Relaxed point defects in CaSi2B2O8 (Pnma)

Each is one defect in a periodic cell, named by the atoms that it adds and removes. Nearby atoms may have rearranged, and its site needn't be the most stable one. Unless it was free, the lattice is the bulk crystal's, which may come from another functional.

One interstitial As atom (AsB16Ca8O64Si16, charge -3), loosely relaxed in r2SCAN:
105
Lattice="-8.0381 -7.7341 0 8.0381 -7.7341 0 0 -7.7341 8.7725" pbc="T T T"
O -1.574 -13.385 0.361
O -1.576 -5.953 0.362
B -2.118 -12.094 0.623
O 2.537 -11.663 0.587
O -5.528 -7.739 0.558
O 2.539 -7.675 0.586
B -2.117 -7.244 0.624
B 6.025 -6.992 0.649
B -2.013 -4.611 0.65
O 2.509 -3.862 0.558
Ca 0.839 -13.606 0.744
Ca 0.837 -5.729 0.744
O -0.779 -15.359 1.097
O -0.781 -3.977 1.099
O -1.014 -11.221 1.161
O 4.086 -9.668 1.236
O -1.013 -8.118 1.161
O -3.194 -12.155 1.561
Si 3.668 -11.172 1.648
O -3.898 -9.669 1.599
Si 3.669 -8.164 1.648
O -3.194 -7.183 1.561
O 4.912 -7.116 1.636
O -3.128 -4.487 1.638
Si -4.493 -11.179 1.742
Si -4.493 -8.159 1.742
O 6.641 -9.669 2.26
Si -0.427 -15.98 2.636
Si -0.428 -3.357 2.637
O 0.862 -12.072 2.705
Si -0.457 -11.161 2.684
Si -0.456 -8.177 2.684
O 0.863 -7.266 2.705
As -6.792 -9.669 2.839
O 0.803 -14.616 2.855
O 0.802 -4.721 2.858
O 0.016 -9.669 3.023
O 3.054 -11.149 3.159
O 3.056 -8.186 3.16
O -4.875 -7.7 3.249
O -4.875 -11.638 3.25
B 1.932 -14.637 3.717
Ca 4.926 -13.563 3.685
Ca -3.112 -13.51 3.685
B -6.106 -12.434 3.719
B 1.956 -12.053 3.671
B 1.957 -7.284 3.672
O -1.468 -15.368 3.816
O 6.569 -11.704 3.817
O -1.552 -11.622 3.786
O -1.551 -7.715 3.786
O 2.555 -13.321 3.871
O 2.554 -6.015 3.874
O 1.499 -11.438 4.949
O -2.557 -9.668 4.931
O 1.499 -7.9 4.949
O -2.43 -17.402 4.957
B -1.864 -16.053 5.025
B 6.174 -11.018 5.025
Ca -4.984 -9.669 5.036
Ca 3.212 -9.669 5.042
O 1.677 -15.251 5.061
O -6.361 -11.818 5.062
B -1.951 -10.982 5.09
B -1.951 -8.355 5.09
O -2.998 -15.173 5.544
O 5.038 -11.897 5.543
O 5.039 -15.142 5.579
O -3 -11.928 5.58
O -0.085 -13.468 5.844
O -0.084 -5.87 5.843
O -0.751 -18.775 6.005
O -0.75 -16.033 6.005
O -0.849 -10.963 6.025
O -0.849 -8.374 6.026
Si 0.472 -19.834 6.083
Si 0.472 -14.972 6.082
Si 0.421 -11.945 6.061
Si 0.421 -7.393 6.061
O -4.85 -16.078 7.086
Si -3.574 -15.094 7.054
Si 4.476 -15.037 7.096
Si -3.562 -12.034 7.097
Si 4.463 -11.977 7.054
O 3.186 -10.994 7.086
O 3.221 -16.056 7.15
O -4.818 -11.016 7.151
O -4.028 -13.567 7.356
O 4.01 -13.504 7.356
O 1.009 -19.655 7.621
O -7.004 -15.156 7.564
O 1.01 -15.15 7.619
O 1.033 -11.915 7.564
Ca -0.842 -17.403 8.021
O -2.509 -19.149 8.136
B 2.107 -18.751 8.099
B -5.957 -16.086 8.054
B 2.107 -16.055 8.098
O -2.509 -15.657 8.136
B 2.079 -10.985 8.054
O 1.487 -9.668 8.143
O 1.54 -17.403 8.231
O 5.581 -15.472 8.199
O -2.457 -11.6 8.2
Ca -0.911 -9.669 8.603

One interstitial As atom (AsB16Ca8O64Si16, charge -1), loosely relaxed in r2SCAN:
105
Lattice="-8.0381 -7.7341 0 8.0381 -7.7341 0 0 -7.7341 8.7725" pbc="T T T"
O -5.354 -7.572 0.447
O 2.684 -4.031 0.448
O -1.508 -13.513 0.614
O 2.43 -11.545 0.596
O 2.429 -7.793 0.596
O -1.51 -5.826 0.612
Ca 0.901 -13.532 0.696
B -2.095 -12.187 0.713
B -2.097 -7.152 0.712
B 5.899 -7.081 0.734
Ca 0.898 -5.804 0.696
B -2.138 -4.523 0.733
O -0.993 -11.265 1.167
O -0.995 -8.074 1.167
O 6.918 -8.007 1.23
O -1.117 -3.599 1.229
O 4.145 -9.668 1.405
As -6.748 -9.667 1.537
O -3.746 -9.669 1.461
O 4.741 -12.266 1.627
O 4.74 -7.07 1.627
O -3.177 -12.159 1.66
Si 3.57 -11.161 1.68
Si -4.465 -11.132 1.697
Si -4.468 -8.207 1.697
Si 3.569 -8.176 1.68
O -3.179 -7.18 1.66
Si -0.345 -15.923 2.675
O 0.822 -12.185 2.741
Si -0.428 -11.167 2.688
Si -0.429 -8.171 2.688
O 0.822 -7.152 2.739
Si -0.345 -3.414 2.674
O 0.814 -14.761 2.832
O 0.814 -4.576 2.832
O 0.107 -9.669 2.952
O -4.954 -11.398 3.246
O 2.981 -11.208 3.192
O 2.98 -8.129 3.192
O -4.955 -7.94 3.247
O -0.071 -17.402 3.444
B 1.97 -14.776 3.716
Ca 4.957 -13.568 3.682
Ca -3.081 -13.503 3.683
B -6.068 -12.296 3.716
B 1.936 -12.16 3.687
B 1.936 -7.177 3.686
O -1.521 -15.416 3.754
O 2.56 -13.453 3.821
O 6.517 -11.654 3.753
O -1.523 -11.578 3.809
O -1.523 -7.759 3.809
O 2.559 -5.885 3.821
O -2.493 -17.402 4.928
B -1.9 -16.063 5.013
O 1.599 -15.39 5.017
O -6.438 -11.681 5.017
O 1.512 -11.548 4.97
B 6.139 -11.008 5.012
Ca -4.959 -9.668 5.042
O -2.557 -9.669 4.986
Ca 3.167 -9.669 5.007
O 1.51 -7.788 4.969
B -1.949 -10.98 5.099
B -1.95 -8.357 5.099
O -2.981 -15.14 5.526
O 5.059 -11.932 5.527
O 5.028 -15.154 5.568
O -3.008 -11.917 5.569
O -0.096 -13.499 5.844
O -0.095 -5.837 5.844
O -0.794 -18.749 5.992
O -0.795 -16.055 5.993
Si 0.433 -19.791 6.072
Si 0.432 -15.013 6.073
Si 0.416 -11.984 6.076
O -0.84 -10.973 6.057
O -0.842 -8.363 6.057
Si 0.415 -7.352 6.075
O -4.807 -16.074 7.032
Si -3.558 -15.035 7.036
Si 4.482 -12.037 7.036
O 3.233 -10.997 7.034
O 3.19 -16.077 7.137
Si 4.43 -15.043 7.074
Si -3.607 -12.029 7.075
O -4.848 -10.995 7.136
O -4.125 -13.542 7.287
O 3.911 -13.529 7.286
O 1.002 -19.684 7.595
O -7.011 -15.214 7.583
O 1.002 -15.121 7.595
O 1.029 -11.858 7.583
B -5.84 -15.998 8.029
B 2.199 -11.073 8.029
B 2.05 -18.721 8.055
Ca -0.949 -17.403 8.068
O 1.438 -17.403 8.105
B 2.049 -16.084 8.056
O -2.471 -19.344 8.157
O -2.473 -15.464 8.157
O 5.528 -15.435 8.193
O -2.509 -11.635 8.194
Ca -0.954 -9.668 8.236
O 1.684 -9.669 8.307

One interstitial As atom (AsB16Ca8O64Si16, charge +1), loosely relaxed in r2SCAN:
105
Lattice="-8.0381 -7.7341 0 8.0381 -7.7341 0 0 -7.7341 8.7725" pbc="T T T"
Ca 2.072 -13.544 0.084
O -1.712 -13.541 0.251
B -2.193 -12.203 0.607
O 2.476 -11.376 0.631
O -5.571 -7.98 0.633
O 2.445 -7.806 0.599
B 5.846 -7.145 0.607
O 2.447 -3.805 0.597
B -2.08 -7.12 0.706
O -1.477 -5.807 0.663
Ca 0.931 -5.806 0.693
B -2.079 -4.494 0.708
O -1.003 -11.374 1.174
O -1.05 -8.064 1.202
O 7.036 -7.972 1.174
O -1.045 -3.55 1.199
O -3.804 -9.716 1.522
O 4.232 -9.631 1.519
O -3.236 -12.246 1.599
O 4.781 -12.226 1.594
O -3.263 -7.12 1.586
O 4.802 -7.101 1.599
As -0.161 -13.54 1.72
Si -4.454 -11.191 1.696
Si 3.626 -11.102 1.738
Si -4.415 -8.245 1.737
Si 3.584 -8.156 1.696
Si -0.493 -15.99 2.712
Si -0.493 -11.092 2.712
Si -0.441 -8.124 2.708
Si -0.438 -3.487 2.707
O 0.804 -7.105 2.766
O 0.805 -4.508 2.766
O 0.119 -17.455 2.917
O 0.793 -14.99 2.886
O 0.796 -12.089 2.88
O 0.112 -9.625 2.922
O -5.044 -11.282 3.2
O 3.038 -11.264 3.246
O -5.002 -8.082 3.245
O 2.993 -8.065 3.201
B 1.986 -14.884 3.744
Ca -2.991 -13.542 3.664
O 2.539 -13.54 3.709
Ca 4.952 -13.541 3.714
B -6.087 -12.231 3.687
B 1.986 -12.195 3.743
B 1.951 -7.116 3.687
O -1.656 -15.649 3.759
O 6.462 -11.578 3.802
O -1.652 -11.441 3.763
O -1.578 -7.764 3.803
O 2.563 -5.807 3.779
O -6.481 -11.62 4.981
O 1.555 -7.727 4.98
O -2.585 -17.45 5.116
B -1.968 -16.139 5.101
O 1.617 -15.413 5.053
O 1.613 -11.666 5.051
B 6.078 -11.027 5.13
B -1.968 -10.945 5.102
Ca -4.969 -9.689 5.072
Ca 3.068 -9.657 5.072
O -2.583 -9.634 5.109
B -1.962 -8.321 5.129
O -2.997 -15.145 5.559
O 5.033 -15.092 5.585
O 5.039 -11.995 5.585
O -2.998 -11.937 5.56
O -0.145 -13.542 5.756
O -0.068 -5.807 5.842
O -0.816 -18.761 6.045
O -0.795 -16.092 5.978
O -0.797 -10.99 5.983
O -0.818 -8.321 6.045
Si 0.444 -19.765 6.08
Si 0.417 -15.028 6.077
Si 0.416 -12.054 6.076
Si 0.442 -7.317 6.079
O 3.149 -16.044 7.108
Si -3.564 -15.066 7.064
Si 4.413 -15.051 7.081
Si -3.565 -12.017 7.065
Si 4.414 -12.033 7.08
O 3.151 -11.04 7.104
O -4.786 -16.118 7.162
O -4.787 -10.964 7.16
O -4.136 -13.542 7.344
O 3.941 -13.542 7.42
O 1.092 -19.642 7.57
O -6.948 -15.176 7.569
O 0.972 -15.092 7.605
O 0.975 -11.994 7.603
B 2.081 -18.625 8.048
B -5.959 -16.194 8.046
B 2.038 -16.046 8.044
B 2.039 -11.037 8.04
O 1.423 -9.724 8.048
Ca -0.952 -17.384 8.074
O 1.424 -17.36 8.058
Ca -0.954 -9.697 8.074
O -2.567 -19.204 8.184
O 5.473 -15.612 8.184
O -2.431 -15.42 8.155
O -2.436 -11.661 8.158

One interstitial As atom (AsB16Ca8O64Si16, charge +3), loosely relaxed in r2SCAN:
105
Lattice="-8.0381 -7.7341 0 8.0381 -7.7341 0 0 -7.7341 8.7725" pbc="T T T"
O -1.639 -5.801 0.337
B -1.677 -12.205 0.427
B 6.362 -7.129 0.427
O 2.505 -11.475 0.578
O -5.533 -7.858 0.578
B -2.148 -7.116 0.628
Ca 0.556 -5.798 0.567
B -2.148 -4.486 0.628
O -1.349 -13.534 0.655
Ca 1.254 -13.534 0.709
O 2.342 -8.087 0.715
O 2.34 -3.516 0.715
O -0.994 -7.948 1.134
O -0.994 -3.654 1.134
O -1.01 -11.262 1.167
O 7.029 -8.072 1.168
As 3.249 -5.801 1.516
O 4.311 -9.721 1.573
O -3.73 -9.614 1.571
O -3.202 -7.066 1.618
O -3.202 -4.536 1.619
Si 3.641 -11.206 1.701
Si -4.398 -8.128 1.702
O -3.569 -12.269 1.793
Si -4.583 -10.926 1.827
Si 3.456 -8.41 1.827
O 4.469 -7.066 1.794
Si -0.392 -15.909 2.699
O 0.832 -14.87 2.743
O 0.832 -12.199 2.743
Si -0.393 -11.16 2.698
Si -0.47 -8.146 2.663
Si -0.47 -3.455 2.664
O 0.773 -7.11 2.766
O 0.772 -4.492 2.767
O 0.095 -17.426 2.886
O 0.095 -9.643 2.886
O 3.027 -11.287 3.2
O -5.01 -8.047 3.201
O -5.221 -11.068 3.308
O 2.818 -8.266 3.309
O 2.693 -5.799 3.421
B 1.972 -14.852 3.68
O 2.562 -13.534 3.74
Ca 4.957 -13.535 3.728
B -6.163 -12.155 3.679
B 1.972 -12.216 3.679
B 1.874 -7.183 3.68
O -1.544 -15.519 3.765
O -1.545 -11.55 3.764
O 6.444 -11.559 3.765
O -1.593 -7.776 3.766
Ca -2.792 -13.535 3.931
O -2.539 -17.395 5.032
O 1.592 -15.429 4.993
O -6.476 -11.965 5.043
O 1.592 -11.638 4.993
O -2.54 -9.674 5.031
O 1.56 -7.372 5.043
B -1.927 -16.093 5.099
B -1.929 -10.976 5.098
B 6.106 -10.973 5.077
Ca 3.114 -9.755 5.135
Ca -4.926 -9.58 5.134
B -1.932 -8.362 5.077
O 5.025 -15.15 5.58
O -2.978 -15.134 5.573
O -2.979 -11.935 5.573
O 5.025 -11.919 5.58
O -0.095 -13.534 5.832
O -0.777 -18.701 5.975
O -0.786 -16.055 6.01
O -0.787 -11.014 6.009
O -0.778 -8.369 5.976
O -0.374 -5.801 5.999
Si 0.365 -19.835 6.123
Si 0.464 -15.033 6.084
Si 0.464 -12.035 6.083
Si 0.364 -7.235 6.123
O -4.895 -16.042 7.058
Si -3.627 -15.049 7.063
Si 4.463 -15.03 7.083
Si -3.627 -12.021 7.064
Si 4.462 -12.039 7.082
O -4.895 -11.027 7.057
O 3.27 -16.083 7.264
O 3.269 -10.986 7.264
O -4.11 -13.535 7.366
O 3.941 -13.535 7.439
O 0.984 -19.721 7.632
O -7.055 -15.081 7.632
O 1.059 -15.132 7.607
O 1.057 -11.935 7.607
B 2.043 -18.733 8.008
O 1.411 -17.436 7.981
Ca -0.927 -17.299 8.026
B -5.996 -16.069 8.009
Ca -0.927 -9.771 8.027
O 1.411 -9.632 7.982
O -2.365 -19.428 8.139
B 2.049 -16.153 8.082
O 5.674 -15.375 8.139
B 2.048 -10.915 8.082
O -2.572 -15.565 8.183
O -2.572 -11.504 8.183

One interstitial As atom (AsB16Ca8O64Si16, charge -2, atomic moments summing to 0.7 μB), loosely relaxed in r2SCAN:
105
Lattice="-8.0381 -7.7341 0 8.0381 -7.7341 0 0 -7.7341 8.7725" pbc="T T T"
O -1.566 -13.534 0.601
O 2.516 -11.718 0.601
O -5.522 -7.616 0.602
O -1.459 -5.8 0.591
Ca 0.841 -13.534 0.693
B -2.133 -12.193 0.704
O 2.389 -7.889 0.697
B -2.07 -7.116 0.743
B 5.905 -7.142 0.704
Ca 0.943 -5.801 0.714
B -2.07 -4.485 0.743
O 2.389 -3.712 0.697
O -1.013 -11.308 1.211
O -1.01 -8.058 1.227
O 7.025 -8.027 1.212
O -1.01 -3.542 1.227
O 4.112 -9.717 1.495
O -3.926 -9.618 1.495
O -3.245 -12.178 1.677
O 4.867 -12.234 1.679
Si 3.604 -11.24 1.714
Si -4.47 -11.121 1.746
Si 3.568 -8.214 1.746
Si -4.433 -8.095 1.715
O 4.793 -7.157 1.677
O -3.171 -7.1 1.679
Si -0.427 -15.84 2.72
O 0.85 -14.857 2.737
O 0.849 -12.213 2.738
Si -0.427 -11.229 2.72
Si -0.452 -8.174 2.747
Si -0.453 -3.428 2.747
O 0.799 -7.146 2.791
O 0.799 -4.456 2.791
O 0.024 -17.369 3.012
O 0.024 -9.7 3.011
O 3.001 -11.285 3.219
O -5.036 -8.05 3.22
O -5.032 -11.282 3.273
O 3.007 -8.053 3.274
B 1.952 -14.856 3.703
Ca -3.163 -13.535 3.705
B -6.128 -12.195 3.745
B 1.952 -12.214 3.704
B 1.911 -7.14 3.746
O -1.48 -15.274 3.815
O 2.544 -13.535 3.811
O -1.481 -11.795 3.814
O 6.482 -11.599 3.853
O -1.556 -7.737 3.853
O 2.484 -5.8 3.866
Ca 4.944 -13.535 4.177
O -2.429 -17.243 4.787
O -2.429 -9.826 4.787
O 1.518 -15.484 4.977
O -6.56 -11.566 5.01
O 1.518 -11.585 4.977
O 1.478 -7.769 5.01
B -1.887 -15.958 5.066
B -1.888 -11.111 5.066
B 6.048 -10.847 5.071
Ca 3.187 -9.711 5.133
Ca -4.851 -9.624 5.134
B -1.989 -8.488 5.071
O 4.813 -15.59 5.532
O 4.812 -11.479 5.532
O -2.993 -15.088 5.599
O -2.993 -11.982 5.6
O -0.116 -5.8 5.73
O -0.814 -16.035 6.023
O -0.101 -13.534 5.983
O -0.814 -11.034 6.023
Si 0.352 -19.761 6.085
O -0.892 -18.714 6.069
Si 0.472 -15.049 6.142
Si 0.471 -12.019 6.142
O -0.892 -8.355 6.069
Si 0.352 -7.308 6.085
O 5.275 -13.534 6.68
O -4.878 -15.958 7.126
Si 4.447 -15.052 7.083
Si -3.568 -15.028 7.117
As 2.8 -13.532 7.121
Si -3.568 -12.042 7.117
Si 4.446 -12.018 7.083
O -4.878 -11.112 7.125
O 3.247 -16.324 7.292
O 3.246 -10.746 7.292
O -4.052 -13.535 7.449
O 0.964 -19.75 7.597
O -7.073 -15.053 7.598
O 0.935 -15.388 7.667
O 0.934 -11.68 7.667
B 2.065 -18.847 8.093
Ca -0.912 -17.382 8.134
B 2.104 -16.263 8.148
B -5.973 -15.956 8.093
B 2.103 -10.806 8.148
Ca -0.913 -9.688 8.134
O -2.471 -15.489 8.218
O -2.472 -11.58 8.219
O -2.531 -19.24 8.255
O 1.463 -17.561 8.275
O 5.508 -15.563 8.255
O 1.463 -9.507 8.276

One interstitial As atom (AsB16Ca8O64Si16, atomic moments summing to 0.6 μB), loosely relaxed in r2SCAN:
105
Lattice="-8.0381 -7.7341 0 8.0381 -7.7341 0 0 -7.7341 8.7725" pbc="T T T"
O -5.361 -7.617 0.468
O 2.677 -3.985 0.469
O -1.483 -13.544 0.622
O 2.426 -11.547 0.599
O 2.427 -7.79 0.599
O -1.485 -5.794 0.622
Ca 0.917 -13.507 0.682
B -2.066 -12.215 0.719
B -2.067 -7.124 0.719
B 5.905 -7.102 0.731
Ca 0.915 -5.83 0.682
B -2.134 -4.502 0.731
O -0.976 -11.287 1.172
O -0.977 -8.051 1.171
O 6.91 -8.059 1.252
O -1.129 -3.546 1.251
As -6.688 -9.667 1.36
O -3.668 -9.669 1.449
O 4.125 -9.668 1.441
O 4.754 -12.258 1.626
O 4.755 -7.08 1.625
O -3.16 -12.186 1.662
Si 3.564 -11.17 1.687
Si -4.4 -11.122 1.689
Si -4.403 -8.217 1.689
Si 3.564 -8.167 1.687
O -3.162 -7.153 1.661
Si -0.475 -15.888 2.735
O 0.824 -14.903 2.75
Si -0.42 -11.171 2.696
Si -0.42 -8.167 2.696
Si -0.475 -3.448 2.734
O 0.803 -12.227 2.756
O 0.803 -7.111 2.755
O 0.824 -4.434 2.75
O 0.131 -9.669 2.937
O -4.957 -11.332 3.221
O 2.98 -11.259 3.199
O 2.98 -8.077 3.199
O -4.957 -8.005 3.222
O -0.138 -17.402 3.297
B 1.963 -14.85 3.688
Ca 4.923 -13.588 3.702
Ca -3.115 -13.485 3.703
B -6.075 -12.221 3.688
B 1.929 -12.207 3.686
B 1.928 -7.129 3.685
O -1.567 -15.373 3.81
O 2.528 -13.52 3.788
O 6.47 -11.696 3.809
O -1.529 -11.562 3.81
O -1.528 -7.775 3.81
O 2.528 -5.817 3.787
O 5.521 -9.668 4.94
O 1.561 -15.445 4.982
O -6.477 -11.625 4.982
O 1.528 -11.595 4.974
O -2.545 -9.669 5.022
Ca 3.132 -9.668 4.993
O 1.527 -7.742 4.973
B -1.937 -16.059 5.07
B -1.94 -10.981 5.109
B 6.102 -11.012 5.069
Ca -4.932 -9.668 5.067
B -1.939 -8.356 5.109
O 5.034 -15.152 5.577
O -2.989 -15.124 5.556
O -3.004 -11.92 5.578
O 5.049 -11.948 5.556
O -0.097 -13.522 5.834
O -0.097 -5.815 5.833
O -0.811 -18.734 6.008
O -0.811 -16.07 6.009
Si 0.427 -19.769 6.068
Si 0.427 -15.036 6.068
Si 0.423 -12.013 6.075
O -0.822 -10.988 6.06
O -0.823 -8.349 6.061
Si 0.423 -7.324 6.075
O -4.783 -16.059 7.03
O 3.255 -11.012 7.03
O 3.193 -16.083 7.14
Si 4.436 -15.054 7.085
Si -3.548 -15.01 7.063
Si 4.491 -12.062 7.063
Si -3.603 -12.018 7.085
O -4.846 -10.989 7.139
O -4.127 -13.526 7.324
O 3.912 -13.546 7.324
O 1.009 -19.677 7.583
O -6.986 -15.184 7.58
O 1.01 -15.128 7.583
O 1.053 -11.887 7.58
B -5.82 -15.98 7.996
B 2.218 -11.091 7.996
B 2.051 -18.717 8.056
Ca -0.948 -17.403 8.1
O 1.439 -17.403 8.111
B 2.052 -16.088 8.057
O -2.457 -19.367 8.175
O 5.543 -15.452 8.196
O -2.458 -15.44 8.174
O -2.497 -11.619 8.196
Ca -0.981 -9.67 8.192
O 1.709 -9.668 8.218

One interstitial As atom (AsB16Ca8O64Si16, charge +2, atomic moments summing to 0.6 μB), loosely relaxed in r2SCAN:
105
Lattice="-8.0381 -7.7341 0 8.0381 -7.7341 0 0 -7.7341 8.7725" pbc="T T T"
O -1.609 -5.801 0.42
B -2.009 -12.212 0.65
O 2.495 -11.551 0.59
O -5.544 -7.784 0.59
B 6.03 -7.123 0.65
O -1.46 -13.535 0.727
Ca 1.028 -13.535 0.692
O 2.481 -7.927 0.654
B -2.122 -7.125 0.678
Ca 0.591 -5.799 0.69
B -2.122 -4.476 0.678
O 2.48 -3.674 0.654
As 3.489 -5.801 0.915
O -1.096 -11.243 1.19
O 6.942 -8.092 1.19
O -0.965 -7.958 1.167
O -0.965 -3.643 1.167
O 4.255 -9.732 1.521
O -3.783 -9.603 1.522
O -3.328 -12.234 1.605
O 4.71 -7.099 1.607
O 4.848 -12.249 1.662
Si 3.614 -11.223 1.708
Si -4.424 -8.112 1.709
O -3.19 -7.087 1.662
Si -4.484 -10.995 1.795
Si 3.555 -8.34 1.795
Si -0.444 -15.898 2.699
O 0.791 -14.865 2.734
O 0.791 -12.204 2.735
Si -0.444 -11.171 2.699
Si -0.405 -8.155 2.688
Si -0.405 -3.447 2.688
O 0.846 -7.125 2.758
O 0.846 -4.477 2.759
O 0.111 -17.399 2.901
O 0.111 -9.671 2.901
O 2.986 -11.271 3.2
O -5.052 -8.063 3.2
O -5.028 -11.234 3.279
O 3.011 -8.101 3.279
B 1.931 -14.849 3.669
O 2.54 -13.535 3.715
Ca 4.958 -13.535 3.739
B -6.103 -12.224 3.729
B 1.932 -12.22 3.669
B 1.934 -7.112 3.729
O -1.568 -15.476 3.79
O -5.459 -13.535 3.806
O -1.569 -11.592 3.789
O 6.511 -11.555 3.784
O -1.526 -7.78 3.785
Ca -3.03 -13.533 3.919
O -2.538 -17.374 5.005
O 1.563 -15.419 4.987
O -6.518 -11.654 5.009
O 1.563 -11.65 4.988
O -2.538 -9.695 5.005
O 1.52 -7.681 5.009
B -1.927 -16.074 5.112
B -1.928 -10.995 5.111
B 6.11 -10.951 5.071
Ca 3.079 -9.691 5.087
Ca -4.959 -9.644 5.086
B -1.928 -8.384 5.072
O 5.022 -15.192 5.509
O 5.022 -11.878 5.509
O -2.978 -15.128 5.611
O -2.978 -11.941 5.612
O -0.114 -13.534 5.875
O -0.186 -5.8 5.856
O -0.829 -18.714 6.039
O -0.788 -16.068 6.032
O -0.788 -11.001 6.031
O -0.83 -8.355 6.04
Si 0.389 -19.776 6.1
Si 0.451 -15.031 6.097
Si 0.451 -12.038 6.097
Si 0.389 -7.293 6.101
Si 4.438 -15.042 6.996
Si 4.438 -12.026 6.995
O -4.872 -16.049 7.101
Si -3.607 -15.049 7.108
O 3.836 -13.534 7.082
Si -3.607 -12.02 7.108
O -4.872 -11.02 7.101
O 3.237 -16.101 7.171
O 3.237 -10.968 7.171
O -4.09 -13.535 7.403
O 0.984 -19.685 7.618
O -7.053 -15.117 7.619
O 1.059 -15.137 7.618
O 1.058 -11.932 7.618
B 2.06 -18.742 8.046
B -5.978 -16.062 8.047
O -2.475 -19.485 8.142
Ca -0.927 -17.372 8.079
O 1.448 -17.424 8.104
B 2.074 -16.136 8.052
O 5.562 -15.318 8.142
B 2.074 -10.933 8.052
Ca -0.926 -9.698 8.079
O 1.448 -9.645 8.104
O -2.538 -15.558 8.219
O -2.538 -11.511 8.219
